Relaxed structures: Imm2 SrSi6N8(010) on P42/mnm TiO2(101)

2 cells of SrSi6N8(010) on 3 of TiO2(101), with [001] along [010]; the film is strained by +4.1% and −4.6% in the plane and +0.0% along its normal. The learned potential PET-MAD placed the film on the substrate, for up to three pairs of terminations. DFT then relaxed up to 6 Å on each side of the interface, with the rest of the substrate held and the rest of the film rigid, and the same atoms of each slab alone.

The interface (64 N, 96 O, 48 Si, 8 Sr and 48 Ti atoms), relaxed in r2SCAN+rVV10:
264
Lattice="4.5875 0 0 0 16.3744 0 0 0 51.2" pbc="T T F"
O 0.961 1.795 6.783
O 1.33 4.523 6.784
O 0.961 7.253 6.783
O 1.33 9.981 6.784
O 0.961 12.711 6.783
O 1.33 15.439 6.784
Ti 0.228 0.342 7.588
Ti 2.066 3.07 7.588
Ti 0.228 5.8 7.588
Ti 2.066 8.528 7.588
Ti 0.228 11.258 7.588
Ti 2.066 13.986 7.588
O 3.197 1.435 8.227
O 3.683 4.165 8.229
O 3.197 6.893 8.227
O 3.683 9.623 8.229
O 3.197 12.351 8.227
O 3.683 15.081 8.229
O 0.923 0.213 9.26
O 1.37 2.943 9.261
O 0.923 5.671 9.26
O 1.37 8.401 9.261
O 0.923 11.13 9.26
O 1.37 13.859 9.261
Ti 2.401 1.361 9.94
Ti 4.48 4.089 9.938
Ti 2.401 6.819 9.94
Ti 4.48 9.547 9.938
Ti 2.401 12.277 9.94
Ti 4.48 15.005 9.938
O 3.674 2.569 10.729
O 3.206 5.298 10.73
O 3.674 8.027 10.729
O 3.206 10.756 10.73
O 3.674 13.485 10.729
O 3.206 16.214 10.73
O 1.404 1.347 11.698
O 0.891 4.076 11.7
O 1.404 6.805 11.698
O 0.891 9.534 11.7
O 1.404 12.264 11.698
O 0.891 14.992 11.7
Ti 0 2.554 12.466
Ti 2.294 5.283 12.466
Ti 0 8.012 12.466
Ti 2.294 10.741 12.466
Ti 0 13.47 12.466
Ti 2.294 16.199 12.466
O 3.689 0.998 13.222
O 3.192 3.727 13.222
O 3.689 6.456 13.222
O 3.192 9.185 13.222
O 3.689 11.914 13.222
O 3.192 14.643 13.222
O 0.898 2.507 14.195
O 1.396 5.237 14.195
O 0.898 7.966 14.195
O 1.396 10.695 14.195
O 0.898 13.424 14.195
O 1.396 16.153 14.195
Ti 0 0.952 14.952
Ti 2.294 3.681 14.952
Ti 0 6.41 14.952
Ti 2.294 9.139 14.952
Ti 0 11.868 14.952
Ti 2.294 14.597 14.952
O 3.192 2.125 15.708
O 3.689 4.854 15.708
O 3.192 7.583 15.708
O 3.689 10.312 15.708
O 3.192 13.041 15.708
O 3.689 15.77 15.708
O 0.898 0.905 16.681
O 1.396 3.634 16.681
O 0.898 6.363 16.681
O 1.396 9.092 16.681
O 0.898 11.821 16.681
O 1.396 14.55 16.681
Ti 2.294 2.078 17.437
Ti 0 4.807 17.437
Ti 2.294 7.536 17.437
Ti 0 10.265 17.437
Ti 2.294 12.995 17.437
Ti 0 15.724 17.437
O 3.192 0.522 18.194
O 3.689 3.251 18.194
O 3.192 5.98 18.194
O 3.689 8.71 18.194
O 3.192 11.439 18.194
O 3.689 14.168 18.194
O 1.396 2.032 19.167
O 0.898 4.761 19.167
O 1.396 7.49 19.167
O 0.898 10.219 19.167
O 1.396 12.948 19.167
O 0.898 15.677 19.167
Ti 2.294 0.476 19.923
Ti 0 3.205 19.923
Ti 2.294 5.934 19.923
Ti 0 8.663 19.923
Ti 2.294 11.392 19.923
Ti 0 14.121 19.923
O 3.692 1.646 20.665
O 3.194 4.387 20.66
O 3.719 7.117 20.722
O 3.17 9.819 20.659
O 3.688 12.562 20.662
O 3.17 15.314 20.714
O 1.338 0.443 21.639
O 0.943 8.632 21.648
O 0.867 3.173 21.654
O 1.443 5.891 21.666
O 1.426 11.368 21.654
O 0.865 14.064 21.653
Ti 0.015 1.705 22.386
Ti 0.154 7.045 22.388
Ti 2.283 9.903 22.39
Ti 2.122 15.24 22.393
Ti 2.482 4.367 22.469
Ti 4.407 12.504 22.464
O 3.774 10.85 23.019
O 3.124 2.702 23.057
O 3.735 5.613 23.122
O 3.18 13.81 23.1
O 3.528 0.087 23.305
O 3.331 8.266 23.283
O 0.902 12.445 24.049
O 1.417 4.279 24.053
O 0.858 1.494 24.161
O 1.054 7.085 24.206
O 1.427 9.693 24.209
O 1.232 15.248 24.17
Ti 2.487 8.112 24.802
Ti 2.201 13.492 24.843
Ti 4.389 16.291 24.826
Ti 2.128 2.686 24.897
Ti 0.127 5.372 24.973
O 3.288 12.139 25.039
O 3.653 4.022 25.115
Ti 0.213 10.869 25.062
O 3.396 1.467 25.949
O 3.326 6.678 25.918
O 3.583 14.881 25.937
O 3.514 9.653 25.964
N 1.293 10.932 26.719
N 1.373 2.694 26.754
N 1.16 5.469 26.771
N 1.471 13.718 26.787
Si 2.808 5.68 27.238
Si 2.936 10.673 27.227
Si 2.981 2.402 27.34
Si 3.086 13.958 27.309
N 3.669 12.291 27.422
N 3.52 4.059 27.517
Si 0.644 4.049 27.606
Si 0.776 12.35 27.597
N 3.141 6.495 28.688
N 3.197 9.863 28.683
N 3.297 1.594 28.768
Sr 0.596 8.112 28.805
N 3.375 14.719 28.768
Sr 0.838 16.336 28.862
Si 0.701 4.056 29.959
Si 0.736 12.275 29.955
Si 3.021 2.408 30.227
Si 2.986 5.726 30.185
Si 3.011 10.607 30.185
Si 3.048 13.925 30.22
N 3.661 12.264 30.428
N 3.634 4.069 30.459
N 1.347 2.577 30.595
N 1.331 5.532 30.609
N 1.356 10.802 30.612
N 1.372 13.76 30.594
N 3.645 1.454 31.544
N 3.642 6.702 31.488
N 3.652 9.628 31.489
N 3.655 14.877 31.545
N 1.348 8.164 31.674
N 1.355 16.355 31.663
Si 0.728 1.62 31.897
Si 0.718 6.52 31.89
Si 0.728 9.811 31.886
Si 0.738 14.714 31.897
Si 2.996 8.165 32.184
Si 2.996 16.353 32.184
N 1.074 2.296 33.378
Sr 3.048 4.076 33.376
N 1.073 5.852 33.38
N 1.074 10.483 33.378
Sr 3.048 12.263 33.376
N 1.073 14.039 33.38
Si 2.996 8.168 34.569
Si 2.996 16.355 34.569
Si 0.734 1.624 34.87
Si 0.732 6.524 34.873
Si 0.734 9.811 34.87
Si 0.732 14.711 34.873
N 1.357 8.168 35.105
N 1.357 16.355 35.105
N 3.647 1.456 35.22
N 3.644 6.692 35.218
N 3.647 9.643 35.22
N 3.644 14.879 35.218
N 1.355 2.594 36.171
N 1.352 5.551 36.173
N 1.355 10.781 36.171
N 1.352 13.738 36.173
N 3.65 4.073 36.285
N 3.65 12.26 36.285
Si 3.029 2.429 36.52
Si 3.027 5.717 36.519
Si 3.029 10.616 36.52
Si 3.027 13.905 36.519
Si 0.702 4.072 36.818
Si 0.702 12.259 36.818
N 3.367 1.758 38.014
N 3.368 6.389 38.011
Sr 0.754 8.169 38.01
N 3.367 9.945 38.014
N 3.368 14.577 38.011
Sr 0.754 16.357 38.01
Si 0.702 4.075 39.203
Si 0.702 12.262 39.203
Si 3.032 2.435 39.5
Si 3.032 5.714 39.498
Si 3.032 10.622 39.5
Si 3.032 13.901 39.498
N 3.653 4.074 39.743
N 3.653 12.261 39.743
N 1.357 2.6 39.848
N 1.357 5.55 39.847
N 1.357 10.787 39.848
N 1.357 13.738 39.847
N 3.643 1.457 40.8
N 3.643 6.692 40.798
N 3.643 9.644 40.8
N 3.643 14.88 40.798
N 1.35 8.169 40.969
N 1.35 16.356 40.969
Si 0.729 1.64 41.133
Si 0.728 6.511 41.132
Si 0.729 9.828 41.133
Si 0.728 14.698 41.132
Si 3.008 8.169 41.486
Si 3.008 16.356 41.486
N 1.04 2.388 42.64
N 1.041 5.766 42.639
N 1.04 10.575 42.64
N 1.041 13.953 42.639
Sr 3.089 4.079 42.706
Sr 3.089 12.267 42.706
Si 0.472 1.446 43.871
Si 0.474 6.707 43.872
Si 2.966 8.17 43.945
Si 0.472 9.633 43.871
Si 0.474 14.895 43.872
Si 2.966 16.357 43.945
N 1.278 8.171 44.227
N 1.278 16.358 44.227
N 3.536 1.532 44.443
N 3.536 6.617 44.442
N 3.536 9.719 44.443
N 3.536 14.804 44.442

The strained slab of Imm2 SrSi6N8(010) alone (64 N, 48 Si and 8 Sr atoms), relaxed in r2SCAN+rVV10:
120
Lattice="4.5875 0 0 0 16.3744 0 0 0 30.72" pbc="T T F"
N 1.245 2.534 6.596
N 1.245 5.624 6.598
N 1.245 10.721 6.596
N 1.245 13.811 6.598
N 3.579 4.079 6.858
N 3.579 12.266 6.858
Si 0.685 4.079 7.118
Si 0.685 12.266 7.118
Si 2.77 2.609 7.166
Si 2.77 5.549 7.168
Si 2.77 10.796 7.166
Si 2.77 13.736 7.168
Sr 0.814 8.172 8.292
Sr 0.814 16.36 8.292
N 3.326 1.655 8.402
N 3.326 6.5 8.405
N 3.326 9.843 8.402
N 3.326 14.688 8.405
Si 0.727 4.077 9.553
Si 0.727 12.264 9.553
Si 3.036 2.414 9.904
Si 3.036 5.74 9.905
Si 3.036 10.601 9.904
Si 3.036 13.927 9.905
N 3.657 4.077 10.072
N 3.657 12.264 10.072
N 1.366 2.605 10.255
N 1.367 5.548 10.258
N 1.366 10.793 10.255
N 1.366 13.735 10.258
N 3.663 1.457 11.2
N 3.663 6.695 11.203
N 3.663 9.645 11.2
N 3.663 14.882 11.203
N 1.369 8.17 11.321
N 1.369 16.358 11.321
Si 0.75 1.627 11.55
Si 0.75 6.527 11.552
Si 0.751 9.814 11.55
Si 0.75 14.714 11.552
Si 3.008 8.17 11.85
Si 3.008 16.357 11.85
N 1.086 2.301 13.043
Sr 3.059 4.08 13.042
N 1.085 5.856 13.046
N 1.086 10.488 13.043
Sr 3.059 12.268 13.042
N 1.085 14.044 13.046
Si 3.007 8.173 14.235
Si 3.007 16.36 14.235
Si 0.745 1.629 14.535
Si 0.744 6.528 14.538
Si 0.745 9.816 14.535
Si 0.744 14.716 14.538
N 1.368 8.172 14.77
N 1.368 16.36 14.77
N 3.659 1.461 14.886
N 3.656 6.696 14.884
N 3.659 9.648 14.886
N 3.656 14.883 14.884
N 1.367 2.599 15.836
N 1.364 5.555 15.838
N 1.367 10.786 15.836
N 1.364 13.743 15.838
N 3.662 4.077 15.951
N 3.662 12.265 15.951
Si 3.041 2.434 16.186
Si 3.039 5.722 16.185
Si 3.041 10.621 16.186
Si 3.039 13.909 16.185
Si 0.714 4.077 16.483
Si 0.714 12.264 16.483
N 3.379 1.763 17.679
N 3.38 6.394 17.677
Sr 0.766 8.174 17.676
N 3.379 9.95 17.679
N 3.38 14.581 17.677
Sr 0.766 16.361 17.676
Si 0.714 4.079 18.869
Si 0.714 12.267 18.869
Si 3.044 2.44 19.166
Si 3.044 5.718 19.164
Si 3.044 10.627 19.166
Si 3.044 13.905 19.164
N 3.665 4.079 19.409
N 3.665 12.266 19.409
N 1.368 2.605 19.514
N 1.368 5.555 19.513
N 1.368 10.792 19.514
N 1.368 13.742 19.513
N 3.655 1.461 20.466
N 3.655 6.697 20.464
N 3.655 9.649 20.466
N 3.655 14.884 20.464
N 1.362 8.173 20.635
N 1.362 16.36 20.635
Si 0.74 1.645 20.799
Si 0.74 6.515 20.798
Si 0.74 9.832 20.799
Si 0.74 14.703 20.798
Si 3.019 8.174 21.151
Si 3.019 16.361 21.151
N 1.051 2.393 22.306
N 1.053 5.771 22.305
N 1.051 10.58 22.306
N 1.053 13.958 22.305
Sr 3.1 4.084 22.371
Sr 3.1 12.271 22.371
Si 0.484 1.451 23.536
Si 0.485 6.712 23.537
Si 0.484 9.638 23.536
Si 0.485 14.899 23.537
Si 2.978 8.174 23.611
Si 2.978 16.361 23.611
N 1.29 8.176 23.892
N 1.29 16.363 23.892
N 3.548 1.537 24.108
N 3.548 6.622 24.107
N 3.548 9.724 24.108
N 3.548 14.809 24.107
